Relaxed structures from a DFT study of interstitial F at the (112)[1-10] symmetric tilt grain boundary in C11b MoSi2

They can include metastable forms and reference structures, such as a clean host or a free molecule. Learned potentials proposed many of the starting structures, and made any amorphous part.

A slab (FMo56Si112), relaxed in r2SCAN with the first 20 atoms held:
169
Lattice="9.056 0 0 4.528 9.0347 0 0 0 40.27" pbc="T T F"
Si 5.659 2.78 17.809
Si 10.187 2.78 17.809
Si 5.659 7.297 17.809
Si 10.187 7.297 17.809
Si 3.395 4.061 18.023
Si 7.923 4.061 18.023
Si 7.923 8.578 18.023
Si 12.451 8.578 18.023
Mo 1.131 0.563 19.155
Mo 5.659 0.563 19.155
Mo 5.659 5.081 19.155
Mo 10.187 5.081 19.155
Si 3.395 4.065 20.284
Si 7.923 4.065 20.284
Si 7.923 8.582 20.284
Si 12.451 8.582 20.284
Si 5.659 2.782 20.499
Si 10.187 2.782 20.499
Si 5.659 7.3 20.499
Si 10.187 7.3 20.499
Si 3.395 2.139 6.498
Si 7.923 2.139 6.498
Si 3.395 6.656 6.498
Si 7.923 6.656 6.498
Mo 5.659 2.809 7.292
Mo 10.187 2.809 7.292
Mo 5.659 7.327 7.292
Mo 10.187 7.327 7.292
Si 3.396 3.993 7.931
Si 7.923 3.993 7.931
Si 7.923 8.511 7.931
Si 12.451 8.511 7.931
Si 1.131 0.597 8.425
Si 5.659 0.597 8.425
Si 5.659 5.115 8.425
Si 10.187 5.115 8.425
Mo 3.395 1.732 9.191
Mo 7.923 1.732 9.191
Mo 3.395 6.249 9.191
Mo 7.923 6.249 9.191
Si 5.659 2.846 9.805
Si 10.187 2.846 9.805
Si 5.659 7.363 9.805
Si 10.187 7.363 9.805
Si 3.395 3.993 10.47
Si 7.923 3.993 10.47
Si 7.923 8.511 10.47
Si 12.451 8.511 10.47
Mo 1.131 0.601 11.131
Mo 5.659 0.601 11.131
Mo 5.659 5.118 11.131
Mo 10.187 5.118 11.131
Si 3.395 1.725 11.763
Si 7.923 1.725 11.763
Si 3.395 6.242 11.763
Si 7.923 6.242 11.763
Si 5.659 2.868 12.448
Si 10.187 2.868 12.448
Si 5.659 7.385 12.448
Si 10.187 7.385 12.448
Mo 3.395 3.997 13.073
Mo 7.923 3.997 13.073
Mo 7.923 8.514 13.073
Mo 12.451 8.514 13.073
Si 1.131 0.598 13.729
Si 5.659 0.598 13.729
Si 5.659 5.115 13.729
Si 10.187 5.115 13.729
Si 3.395 1.743 14.412
Si 7.923 1.743 14.412
Si 3.395 6.26 14.412
Si 7.923 6.26 14.412
Mo 5.659 2.866 15.064
Mo 10.187 2.866 15.064
Mo 5.659 7.384 15.064
Mo 10.187 7.384 15.064
Si 3.395 4.001 15.598
Si 7.923 4.001 15.598
Si 7.923 8.519 15.598
Si 12.451 8.519 15.598
Si 1.131 0.605 16.402
Si 5.659 0.605 16.402
Si 5.659 5.122 16.402
Si 10.187 5.122 16.402
Mo 3.395 1.738 16.955
Mo 7.923 1.738 16.955
Mo 3.395 6.256 16.955
Mo 7.923 6.256 16.955
Mo 3.395 1.741 21.355
Mo 7.923 1.741 21.354
Mo 3.395 6.259 21.355
Mo 7.923 6.259 21.355
Si 1.131 0.607 21.903
Si 5.659 0.607 21.903
Si 5.659 5.124 21.903
Si 10.187 5.124 21.903
Si 3.395 4.004 22.71
Si 7.923 4.004 22.71
Si 7.923 8.521 22.71
Si 12.451 8.521 22.709
Mo 5.659 2.869 23.245
Mo 10.187 2.869 23.246
Mo 5.659 7.386 23.247
Mo 10.187 7.386 23.245
Si 3.394 1.747 23.897
Si 7.923 1.748 23.896
Si 3.395 6.265 23.896
Si 7.922 6.265 23.898
Si 1.131 0.6 24.573
Si 5.658 0.6 24.572
Si 5.659 5.118 24.574
Si 10.186 5.118 24.574
Mo 3.394 4.001 25.239
Mo 7.922 4.002 25.239
Mo 7.922 8.518 25.239
Mo 12.451 8.518 25.238
Si 5.658 2.878 25.859
Si 10.186 2.878 25.861
Si 5.658 7.395 25.864
Si 10.186 7.395 25.861
Si 3.394 1.731 26.546
Si 7.922 1.732 26.544
Si 3.395 6.246 26.541
Si 7.923 6.248 26.549
Mo 1.129 0.608 27.175
Mo 5.657 0.608 27.171
Mo 5.659 5.13 27.18
Mo 10.187 5.13 27.177
Si 3.396 4.003 27.843
Si 7.922 4.005 27.841
Si 7.922 8.522 27.841
Si 12.449 8.521 27.836
Si 5.66 2.847 28.491
Si 10.188 2.858 28.505
Si 5.66 7.373 28.515
Si 10.184 7.375 28.504
Mo 3.393 1.73 29.13
Mo 7.926 1.731 29.126
Mo 3.394 6.251 29.14
Mo 7.922 6.253 29.149
Si 1.133 0.609 29.782
Si 5.657 0.623 29.797
Si 5.654 5.129 29.802
Si 10.185 5.127 29.796
Si 3.401 3.973 30.479
Si 7.922 3.983 30.47
Si 7.921 8.501 30.477
Si 12.446 8.503 30.459
Mo 5.667 2.873 31.053
Mo 10.183 2.871 31.07
Mo 5.657 7.37 31.098
Mo 10.187 7.387 31.081
Si 7.927 1.726 31.82
Si 3.405 6.245 31.78
Si 3.382 1.749 31.851
Si 7.911 6.241 31.872
Si 1.128 0.633 32.295
Si 10.208 5.135 32.349
Si 5.644 0.609 32.371
Si 5.722 5.131 32.491
Mo 3.433 3.949 32.988
Mo 7.943 3.904 32.982
Mo 7.913 8.477 32.98
Mo 12.449 8.488 32.954
Si 5.726 2.806 33.607
Si 10.189 7.731 33.749
Si 10.247 3.288 33.773
Si 5.647 7.949 33.842
F 5.009 5.354 34.105
